Relaxed structures: P42/mnm MoO2(101) on R-3m Ba3P2O8(0001)

2 cells of MoO2(101) on 2 of Ba3P2O8(0001), with [10-1] along [1-210]; the film is strained by −0.6% and −1.7% in the plane and +1.3% along its normal. The learned potential PET-MAD placed the film on the substrate, for up to three pairs of terminations. DFT then relaxed up to 6 Å on each side of the interface, with the rest of the substrate held and the rest of the film rigid, and the same atoms of each slab alone.

The interface (18 Ba, 20 Mo, 88 O and 12 P atoms), relaxed in r2SCAN+rVV10:
138
Lattice="5.575 0 0 0 9.6562 0 0 0 46.08" pbc="T T F"
Ba 2.788 4.827 6.81
Ba 0.001 9.655 6.81
O 2.78 0.162 7.236
O 1.535 2.342 7.243
O 4.044 2.331 7.245
O 5.567 4.99 7.236
O 1.256 7.159 7.245
O 4.322 7.17 7.243
P 2.786 1.609 7.779
P 5.573 6.437 7.779
O 2.785 1.602 9.322
Ba 0.001 3.222 9.28
O 2.788 4.827 9.335
O 5.572 6.43 9.322
Ba 2.788 8.05 9.28
O 0.001 9.655 9.335
P 0 0 10.874
P 2.788 4.828 10.874
O 0 1.455 11.396
O 1.528 4.101 11.396
O 4.047 4.101 11.396
O 2.787 6.283 11.396
O 1.26 8.929 11.396
O 4.315 8.929 11.396
Ba 2.787 1.609 11.936
Ba 0 6.438 11.936
Ba 0 3.219 13.662
Ba 2.787 8.047 13.662
O 1.26 0.727 14.202
O 4.315 0.727 14.202
O 2.787 3.373 14.202
O 1.528 5.556 14.202
O 4.047 5.556 14.202
O 0 8.201 14.202
P 0 0 14.732
P 2.787 4.828 14.732
O 0 0 16.267
Ba 2.787 1.609 16.283
O 0 3.219 16.299
O 2.787 4.828 16.267
Ba 0 6.438 16.283
O 2.787 8.047 16.299
P 0 3.219 17.833
P 2.787 8.047 17.833
O 1.26 2.491 18.363
O 4.315 2.491 18.363
O 0 4.673 18.363
O 1.528 7.319 18.363
O 4.047 7.319 18.363
O 2.787 9.502 18.363
Ba 0 0 18.904
Ba 2.787 4.828 18.904
Ba 2.787 1.609 20.629
Ba 0 6.438 20.629
O 5.563 1.796 21.123
O 2.789 6.553 21.137
O 1.235 4.008 21.216
O 4.295 3.999 21.193
O 1.526 8.736 21.213
O 4.066 8.729 21.244
P 5.549 3.234 21.709
P 2.789 7.994 21.726
O 2.716 1.648 23.201
O 5.536 3.182 23.231
O 2.766 7.875 23.254
Ba 0.059 0.111 23.371
Ba 2.69 4.858 23.38
P 2.768 1.716 24.748
O 0.569 5.527 24.894
O 2.776 3.172 25.242
O 1.545 0.991 25.334
O 4.052 1.025 25.255
O 5.495 7.885 25.349
Ba 5.508 3.194 25.958
P 0.141 6.513 25.997
Ba 2.96 8.33 25.995
O 4.422 5.995 26.703
O 1.272 6.595 27.06
O 2.613 4.062 28.408
O 5.339 8.678 28.414
O 5.386 3.863 28.477
O 2.529 8.941 28.486
Mo 4.064 5.16 28.828
Mo 1.216 7.618 28.91
Mo 4.061 0.284 29.022
Mo 1.333 2.838 29.075
O 0.212 1.358 29.631
O 3.009 1.766 29.626
O 2.963 6.595 29.61
O 0.143 6.198 29.701
O 1.246 3.819 30.735
O 4.013 4.263 30.653
O 1.215 8.564 30.7
O 4.042 9.008 30.719
Mo 0.125 0.352 31.474
Mo 2.91 2.825 31.466
Mo 0.074 5.216 31.487
Mo 2.869 7.603 31.469
O 1.685 1.425 32.046
O 4.473 1.75 32.044
O 1.645 6.257 32.067
O 4.428 6.557 32.081
O 2.454 3.845 33.102
O 5.231 4.151 33.114
O 2.443 8.666 33.099
O 5.235 8.983 33.109
Mo 1.223 0.377 33.697
Mo 4.011 2.791 33.697
Mo 1.223 5.205 33.697
Mo 4.011 7.619 33.697
O 2.877 1.335 34.465
O 0.089 1.828 34.472
O 2.877 6.164 34.465
O 0.089 6.656 34.472
O 4.049 3.762 35.475
O 1.261 4.232 35.473
O 4.049 8.59 35.475
O 1.261 9.06 35.473
Mo 2.911 0.31 36.262
Mo 0.124 2.852 36.263
Mo 2.911 5.138 36.262
Mo 0.124 7.68 36.263
O 4.457 1.448 36.84
O 1.67 1.716 36.836
O 4.457 6.276 36.84
O 1.67 6.544 36.836
O 5.332 3.882 37.974
O 2.543 4.111 37.967
O 5.332 8.71 37.974
O 2.543 8.939 37.967
Mo 4.051 0.526 38.456
Mo 1.262 2.633 38.453
Mo 4.051 5.354 38.456
Mo 1.262 7.461 38.453
O 0.035 1.478 39.22
O 2.824 1.689 39.217
O 0.035 6.306 39.22
O 2.824 6.517 39.217

The strained slab of P42/mnm MoO2(101) alone (20 Mo and 40 O atoms), relaxed in r2SCAN+rVV10:
60
Lattice="5.575 0 0 0 9.6562 0 0 0 24" pbc="T T F"
O 5.271 3.965 6.624
O 2.484 4.109 6.623
O 5.271 8.792 6.624
O 2.484 8.937 6.623
Mo 3.903 0.333 7.174
Mo 1.115 2.911 7.173
Mo 3.903 5.162 7.174
Mo 1.115 7.739 7.173
O 0.161 1.407 7.862
O 2.949 1.838 7.862
O 0.161 6.235 7.862
O 2.949 6.667 7.862
O 1.252 3.804 8.906
O 4.039 4.269 8.906
O 1.252 8.632 8.906
O 4.039 9.097 8.906
Mo 0.111 0.411 9.691
Mo 2.899 2.834 9.691
Mo 0.111 5.239 9.691
Mo 2.899 7.662 9.691
O 1.679 1.463 10.268
O 4.467 1.782 10.268
O 1.679 6.291 10.268
O 4.467 6.61 10.268
O 2.458 3.883 11.316
O 5.245 4.189 11.316
O 2.458 8.712 11.316
O 5.245 9.017 11.316
Mo 1.231 0.416 11.907
Mo 4.018 2.83 11.908
Mo 1.231 5.244 11.907
Mo 4.018 7.658 11.908
O 2.885 1.374 12.675
O 0.097 1.866 12.682
O 2.885 6.202 12.675
O 0.097 6.694 12.682
O 4.056 3.8 13.685
O 1.268 4.27 13.683
O 4.056 8.629 13.685
O 1.268 9.098 13.683
Mo 2.918 0.349 14.472
Mo 0.131 2.891 14.473
Mo 2.918 5.177 14.472
Mo 0.131 7.719 14.473
O 1.677 1.754 15.046
O 1.677 6.582 15.046
O 4.465 1.486 15.05
O 4.465 6.315 15.05
O 5.339 3.921 16.184
O 2.55 4.149 16.177
O 5.339 8.749 16.184
O 2.55 8.977 16.177
Mo 4.058 0.564 16.666
Mo 1.27 2.671 16.664
Mo 4.058 5.393 16.666
Mo 1.27 7.5 16.664
O 0.042 1.516 17.43
O 2.831 1.728 17.427
O 0.042 6.344 17.43
O 2.831 6.556 17.427
